Relaxed structures: I-42d MgGeAs2(001) on F-43m TiNiSn(100)

1 cell of MgGeAs2(001) on 2 of TiNiSn(100), with [100] along [001]; the film is strained by −0.9% and −0.9% in the plane and +1.2% along its normal. The learned potential PET-MAD placed the film on the substrate, for up to three pairs of terminations. DFT then relaxed up to 6 Å on each side of the interface, with the rest of the substrate held and the rest of the film rigid, and the same atoms of each slab alone.

The interface (16 As, 8 Ge, 8 Mg, 16 Ni, 16 Sn and 16 Ti atoms), relaxed in r2SCAN+rVV10:
80
Lattice="4.1671 4.1671 0 -4.1671 4.1671 0 0 0 60.48" pbc="T T F"
Ni 0.001 6.252 7.245
Sn -0.001 0.18 8.333
Sn -0.002 3.988 8.332
Ti -1.958 6.255 8.588
Ti 1.958 6.253 8.588
Ni -2.084 4.167 9.929
Ni 2.084 4.166 9.929
Ti 0 0.001 11.378
Ti 0 4.165 11.377
Sn -2.083 6.249 11.435
Sn 2.08 6.249 11.435
Ni 0 2.084 12.876
Ni 0 6.251 12.876
Sn 0 0 14.349
Ti -2.084 2.084 14.349
Ti 2.084 2.084 14.349
Sn 0 4.167 14.349
Ni -2.084 4.167 15.822
Ni 2.084 4.167 15.822
Ti 0 0 17.296
Sn -2.084 2.084 17.296
Sn 2.084 2.084 17.296
Ti 0 4.167 17.296
Ni 0 2.084 18.769
Ni 0 6.251 18.769
Sn 0 0 20.242
Ti -2.084 2.084 20.242
Ti 2.084 2.084 20.242
Sn 0 4.167 20.242
Ni -2.084 4.167 21.716
Ni 2.084 4.167 21.716
Ti 0 0 23.189
Sn -2.084 2.084 23.189
Sn 2.084 2.084 23.189
Ti 0 4.167 23.189
Ni 0 2.084 24.662
Ni 0 6.251 24.662
Sn -0.002 0.005 26.14
Sn -0.002 4.161 26.137
Ti -2.073 6.249 26.121
Ti 2.07 6.249 26.128
Ni -2.093 4.157 27.611
Ni 2.088 4.172 27.614
Ti -0.009 0.025 29.113
Sn -2.055 2.086 29.088
Sn 2.046 2.079 29.055
Ti -0.002 4.102 29.069
Ni 0.007 2.079 30.382
As -0.025 6.274 30.689
Ge -0.044 0.732 32.157
Mg -0.051 3.938 32.17
As -2.26 4.367 33.507
As 2.127 4.547 33.523
Ge -2.224 2.372 34.92
Mg 2.017 2.367 34.939
As -0.211 2.476 36.297
As -0.002 6.445 36.352
Mg -0.1 0.288 37.717
Ge -0.102 4.456 37.719
As 1.885 4.355 39.116
As -2.087 4.554 39.118
Mg -2.187 2.37 40.515
Ge 1.981 2.372 40.519
As -0.005 2.272 41.917
As -0.202 6.638 41.918
Ge -0.102 0.289 43.319
Mg -0.1 4.455 43.316
As -2.282 4.355 44.716
As 2.08 4.554 44.718
Ge -2.186 2.372 46.119
Mg 1.98 2.37 46.115
As -0.202 2.471 47.518
As -0.005 6.439 47.517
Ge -0.081 4.474 48.887
Mg -0.142 0.258 48.962
As -2.052 4.514 50.302
As 1.831 4.443 50.425
Ge 1.437 2.305 51.5
Mg -1.812 2.47 51.9
As 0.185 1.536 53.228

The strained slab of I-42d MgGeAs2(001) alone (16 As, 8 Ge and 8 Mg atoms), relaxed in r2SCAN+rVV10:
32
Lattice="4.1671 4.1671 0 -4.1671 4.1671 0 0 0 35.84" pbc="T T F"
As -3.155 3.461 6.948
Ge 0.064 1.326 7.994
Mg 0.169 5.374 8.073
As -2.033 4.156 9
As 2.317 4.542 9.232
Mg 1.813 2.288 10.391
Ge -2.212 2.284 10.67
As -0.144 6.414 11.918
As -0.218 2.445 12.008
Mg -0.124 0.267 13.367
Ge -0.126 4.434 13.37
As 1.861 4.334 14.767
As -2.11 4.532 14.769
Mg -2.211 2.348 16.165
Ge 1.957 2.35 16.17
As -0.029 2.251 17.568
As -0.225 6.617 17.569
Ge -0.126 0.267 18.97
Mg -0.124 4.434 18.967
As -2.306 4.334 20.367
As 2.057 4.532 20.369
Mg 1.957 2.348 21.765
Ge -2.21 2.35 21.77
As -0.225 2.45 23.168
As -0.029 6.418 23.168
Ge -0.105 4.453 24.538
Mg -0.166 0.236 24.613
As -2.075 4.493 25.953
As 1.807 4.422 26.076
Ge 1.413 2.284 27.151
Mg -1.835 2.449 27.55
As 0.161 1.515 28.879
